Relaxed crystal structures

Ga4Sb3As (P-43m), relaxed in HSE06+D3:
{"group": "P-43m", "cell": {"a": 5.938}, "sites": [["Ga", "4e", 0.241, 0.241, 0.241], ["Sb", "3c", 0, 0.5, 0.5], ["As", "1a", 0, 0, 0]]}

NdZnSbO (P4/nmm), relaxed in HSE06+D3:
{"group": "P4/nmm", "origin": 2, "cell": {"a": 4.115, "c": 9.326}, "sites": [["Nd", "2c", 0.25, 0.25, 0.3801], ["Zn", "2a", 0.75, 0.25, 0], ["Sb", "2c", 0.25, 0.25, 0.8151], ["O", "2b", 0.75, 0.25, 0.5]]}

Mg2SbN3 (Cmc21), relaxed in HSE06+D3:
{"group": "Cmc2_1", "cell": {"a": 10.157, "b": 5.83, "c": 5.268}, "sites": [["Mg", "8b", 0.1705, 0.1624, 0], ["Sb", "4a", 0, 0.324, 0.496], ["N", "4a", 0, 0.3472, 0.8784], ["N", "8b", 0.1606, 0.1743, 0.3913]]}

LiSbS (P4/nmm), relaxed in HSE06+D3:
{"group": "P4/nmm", "origin": 2, "cell": {"a": 4.277, "c": 6.981}, "sites": [["Li", "2a", 0.75, 0.25, 0], ["Sb", "2c", 0.25, 0.25, 0.4975], ["S", "2c", 0.25, 0.25, 0.1525]]}

Cs4Sb2O5 (Cm), relaxed in HSE06+D3:
{"group": "Cm", "cell": {"a": 10.403, "b": 6.867, "c": 8.043, "beta": 98.99}, "sites": [["Cs", "2a", 0, 0, 0], ["Cs", "2a", 0.0084, 0, 0.5119], ["Cs", "2a", 0.3322, 0, 0.3476], ["Cs", "2a", 0.6627, 0, 0.6489], ["Sb", "2a", 0.3582, 0, 0.8417], ["Sb", "2a", 0.6579, 0, 0.1793], ["O", "2a", 0.5425, 0, 0.9587], ["O", "4b", 0.088, 0.2852, 0.2848], ["O", "4b", 0.3759, 0.2132, 0.6965]]}

BaCdSbF (P4/nmm), relaxed in HSE06+D3:
{"group": "P4/nmm", "origin": 2, "cell": {"a": 4.541, "c": 9.539}, "sites": [["Ba", "2c", 0.25, 0.25, 0.3573], ["Cd", "2a", 0.75, 0.25, 0], ["Sb", "2c", 0.25, 0.25, 0.8113], ["F", "2b", 0.75, 0.25, 0.5]]}

InAlSb2 (P-4m2), relaxed in HSE06+D3:
{"group": "P-4m2", "cell": {"a": 4.421, "c": 6.266}, "sites": [["In", "1a", 0, 0, 0], ["Al", "1c", 0.5, 0.5, 0.5], ["Sb", "2g", 0, 0.5, 0.2669]]}

GaAlSb2 (R3m), relaxed in HSE06+D3:
{"group": "R3m", "cell": {"a": 4.289, "c": 21.006}, "sites": [["Ga", "3a", 0, 0, 0], ["Al", "3a", 0, 0, 0.4998], ["Sb", "3a", 0, 0, 0.1248], ["Sb", "3a", 0, 0, 0.6251]]}

Cd2SbBr (I-42d), relaxed in HSE06+D3:
{"group": "I-42d", "cell": {"a": 6.255, "c": 13.581}, "sites": [["Cd", "8d", 0.2256, 0.25, 0.125], ["Sb", "4a", 0, 0, 0], ["Br", "4b", 0, 0, 0.5]]}

In5SnSb3Te (P1), relaxed in HSE06+D3:
{"group": "P1", "cell": {"a": 6.47, "b": 7.94, "c": 7.92, "alpha": 80.25, "beta": 65.89, "gamma": 65.92}, "sites": [["In", "1a", 0, 0, 0], ["In", "1a", 0.1807, 0.4049, 0.2011], ["In", "1a", 0.3938, 0.8067, 0.3849], ["In", "1a", 0.6025, 0.1942, 0.5764], ["In", "1a", 0.7991, 0.6138, 0.7837], ["Sn", "1a", 0.0506, 0.1037, 0.29], ["Sb", "1a", 0.251, 0.5039, 0.4906], ["Sb", "1a", 0.4373, 0.9029, 0.69], ["Sb", "1a", 0.8463, 0.7035, 0.0874], ["Te", "1a", 0.6425, 0.3067, 0.8879]]}
